Relaxed structures from a DFT study of interstitial H near the interface of Si4O5N2 on Si(001)

They can include metastable forms and reference structures, such as a clean host or a free molecule. Learned potentials proposed many of the starting structures, and made any amorphous part.

A periodic cell (H13N44O108Si308, charge -1), relaxed in HSE06:
473
Lattice="11.5491 11.5491 0 -11.5491 11.5491 0 -0.5436 -0.5228 28.8671" pbc="T T T"
O -0.646 7.279 0.156
O -0.661 18.855 0.179
O -11.171 11.355 0.335
O 0.381 11.357 0.336
O -8.258 11.322 0.354
O 3.291 11.322 0.359
Si -1.26 11.421 0.525
Si 10.286 11.426 0.531
Si -2.257 3.831 0.569
O 5.13 6.032 0.621
Si -6.615 11.251 0.635
Si 4.933 11.253 0.639
Si -2.267 15.381 0.579
O 5.129 17.582 0.612
Si 2.177 3.566 0.669
Si -6.992 7.544 0.673
Si 4.563 7.543 0.684
Si 2.185 15.111 0.672
Si -6.389 14.837 0.834
Si 5.166 14.835 0.836
Si -2.084 7.448 0.996
Si 2.264 7.586 1.047
Si -2.1 19.009 1.015
Si -9.716 11.353 1.143
Si 1.833 11.355 1.147
Si 2.26 19.136 1.05
Si -1.994 13.339 1.835
Si 9.559 13.343 1.838
O -6.003 8.076 1.854
O 5.55 8.076 1.864
Si 1.789 5.525 2.049
Si -1.998 9.574 1.974
Si 9.546 9.584 1.986
Si 5.454 16.788 2.048
Si 1.791 17.072 2.05
Si -6.075 13.01 2.141
Si 5.478 13.01 2.146
Si -6.095 16.784 2.055
Si -2.171 5.516 2.223
Si -9.715 13.38 2.249
Si -2.175 17.067 2.229
Si -6.021 9.665 2.298
Si 5.528 9.667 2.303
Si 1.836 13.381 2.253
Si 1.809 9.425 2.401
Si 1.809 20.975 2.403
Si -3.975 13.269 3.272
Si 7.577 13.271 3.274
Si -0.196 1.862 3.429
Si -4.161 5.599 3.416
Si -0.155 5.558 3.439
Si -3.937 9.648 3.396
Si 7.61 9.653 3.405
Si -0.198 13.41 3.427
Si -4.163 17.147 3.424
Si -0.154 17.108 3.439
Si 3.642 5.561 3.526
Si -0.218 9.454 3.53
Si 3.644 17.111 3.525
Si -0.217 21.006 3.534
Si -7.855 13.273 3.643
Si 3.696 13.272 3.646
Si -7.863 9.569 3.753
Si 3.684 9.567 3.753
Si -4.052 7.605 4.707
Si 7.496 7.606 4.711
Si -4.054 15.195 4.743
Si 7.495 15.198 4.741
Si -0.196 7.496 4.823
Si -0.188 11.448 4.793
Si -3.97 11.481 4.823
Si 7.579 11.485 4.829
Si 11.363 11.45 4.796
Si -0.195 19.046 4.823
Si -0.173 3.705 4.872
Si 3.696 7.515 4.886
Si -7.851 15.233 4.928
Si 3.699 15.234 4.927
Si -0.174 15.253 4.871
Si 3.697 19.065 4.885
Si -7.908 11.449 5.063
Si 3.641 11.448 5.064
Si -2.145 7.53 6.14
Si -2.143 19.079 6.141
Si -2.137 3.699 6.168
Si 1.746 3.683 6.245
Si 1.734 7.533 6.194
Si -5.907 7.556 6.188
Si 5.641 7.555 6.19
Si -5.891 11.425 6.227
Si -2.074 11.443 6.195
Si 5.658 11.425 6.23
Si 9.476 11.443 6.198
Si -5.905 15.22 6.223
Si -2.136 15.248 6.169
Si 1.747 15.231 6.244
Si 5.645 15.221 6.222
Si 1.736 19.084 6.194
Si -9.881 11.436 6.262
Si 1.666 11.434 6.261
Si -2.128 5.628 7.542
Si -2.102 9.478 7.509
Si 1.712 9.474 7.54
Si 9.448 9.478 7.511
Si -2.125 17.177 7.542
Si 1.715 21.025 7.541
Si 1.727 1.781 7.62
Si -5.899 5.627 7.554
Si 1.749 5.628 7.584
Si -5.927 9.482 7.555
Si 5.622 9.48 7.556
Si -5.921 13.314 7.597
Si -2.093 13.34 7.573
Si 1.726 13.328 7.617
Si 5.629 13.315 7.598
Si 9.457 13.341 7.574
Si -5.897 17.175 7.556
Si 1.749 17.178 7.581
Si -4.012 5.63 8.946
Si -0.192 5.633 8.925
Si 3.704 5.633 8.917
Si -7.893 9.499 8.873
Si -4.004 9.492 8.908
Si -0.189 9.486 8.902
Si 3.655 9.494 8.871
Si 7.545 9.489 8.909
Si -7.864 13.303 8.924
Si -4.009 13.307 8.942
Si 3.684 13.299 8.922
Si 7.541 13.305 8.942
Si -4.009 17.18 8.947
Si -0.189 17.182 8.925
Si 3.703 17.183 8.916
Si -0.187 21.036 8.902
Si -0.182 1.78 8.96
Si -0.183 13.328 8.958
Si -0.166 -0.161 10.311
Si -4.018 3.681 10.267
Si -0.166 3.698 10.291
Si -7.882 7.598 10.252
Si -4.01 7.584 10.273
Si -0.168 7.588 10.269
Si 3.67 7.595 10.254
Si 7.543 7.581 10.277
Si -7.877 11.385 10.288
Si -4.014 11.391 10.318
Si -0.168 11.387 10.31
Si 3.67 11.377 10.285
Si 7.534 11.387 10.318
Si -7.854 15.229 10.261
Si -4.018 15.232 10.268
Si -0.165 15.246 10.289
Si 3.692 15.225 10.256
Si -0.165 19.139 10.268
Si -2.104 3.646 11.608
Si 1.78 3.662 11.63
Si -2.081 7.608 11.62
Si 1.754 7.558 11.647
Si -5.955 7.667 11.598
Si 5.597 7.659 11.603
Si -5.936 15.24 11.622
Si -2.102 15.194 11.605
Si 1.78 15.208 11.628
Si 5.61 15.229 11.614
Si 1.755 19.112 11.649
Si -2.075 19.157 11.623
Si -9.776 11.38 11.684
Si -5.966 11.398 11.664
Si -2.085 11.397 11.681
Si 1.771 11.376 11.681
Si 5.579 11.383 11.661
Si 9.466 11.393 11.678
Si -2.056 5.615 12.829
Si -5.993 5.693 12.819
Si 5.559 5.697 12.842
Si -2.054 17.16 12.826
Si 1.766 17.138 12.949
Si -2.095 1.764 13.044
Si 1.769 5.589 12.958
Si -5.957 13.324 13.014
Si -2.086 13.317 13.048
Si 1.758 13.303 13.05
Si 5.575 13.307 13.006
Si -9.734 9.464 13.077
Si -5.92 9.528 13.103
Si -2.097 9.493 13.067
Si 1.811 9.457 13.07
Si 5.64 9.514 13.108
Si 9.464 9.494 13.07
Si -9.791 13.309 13.051
Si -4.022 5.773 14.02
Si -4.01 17.331 14.034
Si -0.203 5.438 14.238
Si -0.204 16.978 14.231
Si 3.713 5.676 14.296
Si 3.718 17.221 14.271
Si -0.175 1.711 14.428
Si -0.148 9.412 14.384
Si -4.038 13.302 14.383
Si -0.168 13.258 14.434
Si 7.491 13.271 14.367
Si -7.855 13.372 14.415
Si 3.686 13.362 14.422
Si -0.139 20.966 14.395
Si -7.819 9.463 14.517
Si 3.729 9.451 14.505
Si -3.985 9.628 14.511
Si 7.582 9.611 14.517
Si -4.211 3.859 15.265
Si -4.169 15.436 15.305
Si -0.117 7.359 15.52
Si -0.116 18.898 15.505
Si -4.006 7.538 15.57
Si -3.965 19.08 15.599
Si 3.633 3.813 15.731
Si 3.613 15.37 15.711
Si -0.257 3.615 15.822
Si -7.784 7.459 15.833
Si -11.722 11.319 15.799
Si -0.182 11.303 15.788
Si 3.748 11.438 15.787
Si -7.795 11.466 15.794
Si -0.241 15.165 15.827
Si 3.763 7.471 15.858
Si 7.635 11.532 16.042
Si -3.916 11.553 16.043
Si -2.482 3.85 16.737
Si -2.058 7.064 16.765
Si -2.432 15.436 16.785
Si -5.904 16.005 16.786
Si 5.625 15.982 16.77
Si -2.01 18.611 16.821
Si -5.753 6.784 16.926
Si 5.815 6.804 16.936
Si 1.709 6.868 16.897
H -9.809 13.294 16.913
Si 1.712 18.459 16.886
Si 1.721 4.378 17.039
Si 1.76 11.685 16.989
Si -9.784 11.794 16.978
H 1.734 13.183 16.997
Si 1.724 15.922 17.061
Si 5.586 11.481 17.291
Si -5.957 11.559 17.298
N -2.261 5.414 17.41
Si -1.867 11.496 17.46
Si 9.691 11.52 17.47
N -2.141 16.973 17.481
O -3.256 2.739 17.746
O -3.229 14.32 17.77
O 1.424 19.586 18.042
O 1.393 7.792 18.221
O 5.369 10.076 18.172
O -6.159 10.172 18.195
O -5.484 15.528 18.334
O 6.033 15.467 18.308
N -1.801 7.621 18.4
O -2.081 10.209 18.426
O 9.457 10.243 18.434
N -5.891 12.942 18.41
N 5.654 12.857 18.407
N -1.718 19.203 18.428
O -1.299 1.119 18.534
O 2.008 3.764 18.542
O -5.252 6.969 18.482
O 6.33 6.974 18.485
O -1.323 12.64 18.522
O 2.051 15.146 18.465
Si 6.893 14.117 18.58
Si -4.627 14.175 18.6
Si -1.867 6.002 18.947
Si -1.709 17.582 19.03
Si 1.852 11.436 19.323
Si -9.699 11.583 19.309
Si -2.17 8.929 19.407
Si -2.137 20.505 19.416
O -0.438 5.448 19.469
O 3.432 8.625 19.542
O -8.147 8.763 19.471
Si 4.443 9.9 19.521
Si -7.126 10.004 19.515
N 3.569 11.394 19.575
N -7.983 11.516 19.572
O -0.313 17.077 19.604
Si 1.781 20.036 19.56
Si 1.825 8.338 19.672
Si 4.539 12.822 19.77
Si -6.999 12.923 19.776
N 1.046 1.553 19.914
Si -4.421 7.072 19.872
N 1.048 12.938 19.886
Si -4.358 18.601 19.867
Si -0.674 1.356 20.035
Si 1.931 3.083 20.017
N -3.758 8.672 20.006
N 7.826 8.665 20
N 1.199 9.942 20.032
N -10.38 10.105 19.96
Si -0.674 12.822 20.023
Si 1.902 14.504 19.966
N -3.08 5.931 20.126
O 7.4 13.836 20.08
O -4.137 13.871 20.099
N -3.013 17.495 20.13
N 3.474 14.002 20.525
O 1.27 18.858 20.506
N -8.062 14.113 20.569
O 1.354 7.092 20.679
O -1.169 8.993 20.734
O -1.169 20.651 20.748
Si 0.427 5.711 20.819
O -6.154 9.736 20.782
O 5.428 9.678 20.778
O 7.567 11.226 20.831
O -4.004 11.251 20.811
O -1.411 2.528 20.89
H 6.175 6.83 20.901
H -5.427 6.852 20.914
O -0.94 11.485 20.882
O 10.642 11.605 20.948
O -1.402 13.972 20.902
O 1.203 15.628 20.861
O 1.317 4.316 20.971
Si 0.621 17.283 21.037
Si 7.027 9.718 21.062
Si -4.556 9.751 21.055
Si -0.068 21.788 21.147
Si -0.087 10.153 21.16
Si -4.5 12.744 21.228
Si 7.041 12.715 21.22
N -6.182 12.741 21.326
N 5.365 12.674 21.322
Si -2.555 5.653 21.733
Si -2.524 17.193 21.748
N -0.819 5.886 22.032
Si 3.867 13.128 22.039
H 2.91 12.019 22.075
H -8.651 12.087 22.063
Si -7.672 13.177 22.059
N -0.846 17.446 22.089
H 1.624 17.42 22.134
O -2.928 4.162 22.226
O -2.92 15.684 22.194
Si -2.308 2.675 22.258
Si -2.291 14.208 22.256
O 7.98 13.213 22.437
O -3.56 13.198 22.454
O -3.486 6.69 22.561
O 7.298 9.23 22.595
O -4.274 9.261 22.588
O -10.956 10.365 22.637
O -3.518 18.178 22.592
O 0.551 10.343 22.654
Si -4.358 7.816 23.313
Si 7.195 7.785 23.321
O -5.943 7.431 23.378
O 5.6 7.43 23.382
O -1.402 2.434 23.567
O -7.604 13.59 23.638
O 3.948 13.571 23.611
O -1.404 13.985 23.58
H 1.25 4.763 23.72
Si -0.614 6.174 23.721
H 1.487 16.934 23.683
Si -0.644 17.721 23.759
O -0.777 7.754 24.082
Si -10.545 10.869 24.143
Si 0.995 10.883 24.146
O -0.861 19.318 24.097
N 0.831 5.466 24.311
H -4.496 4.384 24.35
O -8.352 8.066 24.371
O 3.203 8.088 24.357
O -9.052 11.492 24.369
O 2.491 11.495 24.37
H -4.491 15.925 24.381
N 0.784 17.032 24.411
O -1.929 5.549 24.455
O -1.932 17.074 24.528
O 0.023 0.519 24.596
O 0.021 12.078 24.605
Si -6.865 7.509 24.705
Si 4.685 7.518 24.708
Si -1.072 1.647 24.935
N -3.751 7.757 24.918
Si -7.978 12.592 24.908
Si 3.566 12.603 24.896
Si -1.071 13.21 24.945
N -3.766 19.296 24.936
N 0.863 9.483 25.125
N 0.859 21.015 25.118
N -4.454 4.955 25.181
N -4.466 16.504 25.207
Si -3.19 6.101 25.313
Si -3.198 17.646 25.344
O -6.952 6.026 25.389
O 4.583 6.041 25.405
Si -0.658 8.757 25.355
O -6.653 11.819 25.427
O 4.884 11.825 25.432
Si -0.672 20.3 25.361
O -1.784 9.902 25.473
O 9.767 9.912 25.505
Si -9.378 8.487 25.576
Si 2.172 8.495 25.558
O -2.342 12.463 25.626
O 9.204 12.467 25.623
N -6.197 8.623 25.837
N 5.345 8.634 25.84
O -0.528 2.751 25.976
Si 1.323 5.543 25.963
Si -4.516 8.839 26.041
Si 7.028 8.841 26.046
N -4.295 10.56 26.045
N 7.247 10.564 26.047
O -0.539 14.301 26.001
Si 1.313 17.115 26.024
O -8.518 13.51 26.127
O 3.029 13.535 26.107
Si -5.825 5.148 26.183
O 1.786 7.067 26.225
Si -5.836 16.707 26.196
Si -2.664 11.018 26.269
Si 8.877 11.024 26.28
O 1.836 18.627 26.305
O 2.449 4.464 26.394
O 2.456 16.046 26.458
O -0.665 7.905 26.724
O -8.611 9.398 26.661
O 2.925 9.363 26.681
Si -5.641 11.474 26.662
Si 5.898 11.474 26.662
O -0.658 19.451 26.736
N -6.475 15.235 26.818
N 5.084 15.232 26.815
N -2.695 6.173 26.935
N -0.025 5.24 26.999
Si -8.166 14.84 27.017
Si 3.386 14.85 27.02
N -2.711 17.734 26.971
N -0.034 16.796 27.051
Si -7.123 9.111 27.184
Si 4.424 9.107 27.193
Si -0.419 3.598 27.34
O -5.096 12.856 27.312
O 6.452 12.851 27.315
O -5.262 6.034 27.434
Si -1.105 6.505 27.419
Si -0.423 15.15 27.36
Si -1.118 18.064 27.444
O -5.279 17.591 27.451
O -4.114 8.386 27.554
O 7.415 8.398 27.567
Si -3.931 6.805 27.945
N -6.472 10.546 27.893
N 5.067 10.548 27.894
O -2.342 11.012 27.864
O 9.191 11.037 27.877
Si -5.503 14.305 27.945
Si 6.051 14.303 27.945
Si -3.951 18.368 27.966
O 0.681 2.844 28.238
O -7.202 7.912 28.25
O -1.709 3.565 28.278
O 4.354 7.91 28.26
O 0.678 14.387 28.252
O -1.715 15.107 28.296
O -4.152 3.429 28.528
O -4.162 14.981 28.535
H 1.203 7.291 28.556
H 1.185 18.85 28.568
N -8.388 14.541 28.733
N 3.168 14.527 28.735
